Relaxed surfaces of TiCu2ZnTe4 (P-42m)

Miller indices refer to the conventional cell with roughly a = 6.0 Å, c = 6.3 Å. A slab's termination, or an adsorbate's site, needn't be the most stable one. Unless it was free, the lattice is the bulk crystal's, which may come from another functional.

A (100) slab (6 Cu, 12 Te, 3 Ti and 3 Zn atoms), relaxed in r2SCAN with the first 11 atoms held:
24
Lattice="5.9755 0 0 0 6.1204 0 0 0 31.1718" pbc="T T F"
Te 1.533 1.506 11.871
Te 4.442 4.615 11.871
Cu 0 0 13.325
Te 4.442 1.506 14.78
Te 1.533 4.615 14.78
Ti 0 0 16.313
Cu 2.988 0 16.313
Zn 0 3.06 16.313
Te 1.533 1.506 17.846
Te 4.442 4.615 17.846
Cu 0 0 19.301
Cu 0 0 7.781
Te 4.373 1.573 8.763
Te 1.602 4.548 8.763
Cu 2.988 0 10.322
Zn 0 3.06 10.33
Ti 0 0 10.366
Te 4.433 1.518 20.722
Te 1.542 4.602 20.722
Ti 0 0 22.261
Cu 2.988 0 22.271
Zn 0 3.06 22.285
Te 1.5 1.482 23.78
Te 4.475 4.638 23.78

A (111) slab (6 Cu, 12 Te, 3 Ti and 3 Zn atoms), relaxed in r2SCAN with the first 8 atoms held:
24
Lattice="8.4506 0 0 4.2253 7.4372 0 0 0 23.3929" pbc="T T F"
Zn 4.225 0.118 10.827
Cu 6.338 3.836 10.827
Cu 10.563 3.836 10.827
Te 4.225 5.107 11.637
Te 2.057 1.397 11.71
Te 6.393 1.397 11.71
Te 8.451 5.044 11.728
Ti 4.225 2.636 12.566
Te 4.225 7.399 6.908
Zn 8.451 2.313 7.803
Cu 6.274 6.286 7.81
Cu 10.627 6.286 7.81
Te 4.225 0.088 8.175
Te 2.183 3.777 8.225
Te 6.268 3.777 8.225
Ti 8.451 5.017 9.079
Cu 2.084 1.439 14.305
Cu 6.366 1.439 14.305
Zn 4.225 5.168 14.296
Te 4.225 2.647 15.201
Te 8.451 2.692 15.208
Te 6.355 6.455 15.265
Te 10.546 6.455 15.265
Ti 8.451 0.275 15.952

A (211) slab (10 Cu, 20 Te, 5 Ti and 5 Zn atoms), relaxed in r2SCAN with the first 16 atoms held:
40
Lattice="8.5537 0 0 -0.2049 10.4321 0 0 0 25.8172" pbc="T T F"
Cu 4.379 1.629 11.082
Ti 0 6.845 11.082
Te -0.006 9.485 11.107
Te 4.181 9.467 11.12
Te 6.528 2.499 12.248
Te 2.231 2.426 12.3
Zn 2.19 5.093 12.306
Cu 6.466 5.093 12.306
Ti 4.379 3.341 13.531
Cu 0 8.557 13.531
Te 0.006 5.962 13.569
Te 4.373 5.98 13.556
Te 2.148 9.427 14.697
Te 6.405 9.353 14.749
Cu 2.292 1.588 14.755
Zn 6.569 1.588 14.755
Te -0.057 3.013 7.438
Te 2.002 9.467 7.398
Te 6.29 9.515 7.363
Cu 6.538 1.532 7.915
Zn 1.941 1.568 7.924
Ti 4.143 10.347 8.599
Te 4.331 2.582 8.666
Cu 0.02 4.902 9.051
Te 2.162 5.988 9.813
Cu 2.082 8.608 9.836
Zn 6.362 8.634 9.819
Te 6.405 5.924 9.852
Te 0.203 2.533 15.971
Te 4.393 2.461 16.039
Cu 4.4 5.079 15.98
Ti 0.001 10.233 15.961
Te 6.516 5.914 17.233
Zn 2.242 8.525 17.188
Cu 6.45 8.508 17.194
Te 2.285 5.86 17.287
Cu 0.206 1.281 18.082
Ti 4.427 6.787 18.353
Te 0.022 9.294 18.527
Te 4.386 9.354 18.532

A (110) slab (6 Cu, 12 Te, 3 Ti and 3 Zn atoms), relaxed in r2SCAN:
24
Lattice="6.1204 0 0 0 8.4506 0 0 0 27.4869" pbc="T T F"
Te 1.545 8.433 7.337
Cu 0.121 1.922 7.808
Zn 3.053 0.012 9.521
Te 4.612 6.325 9.475
Ti 6.111 8.436 9.524
Te 4.557 2.237 9.579
Cu 0.011 2.121 11.635
Te 1.492 4.253 11.573
Cu 6.068 6.359 11.611
Te 1.495 0.003 11.693
Te 4.612 2.077 13.743
Zn 3.046 4.243 13.743
Ti 6.111 4.252 13.743
Te 4.598 6.409 13.743
Te 1.495 0.003 15.794
Cu 0.011 2.121 15.852
Te 1.492 4.253 15.914
Cu 6.068 6.359 15.876
Te 4.557 2.237 17.907
Zn 3.053 0.012 17.966
Te 4.612 6.325 18.012
Ti 6.111 8.436 17.963
Cu 0.121 1.922 19.679
Te 1.545 8.433 20.149
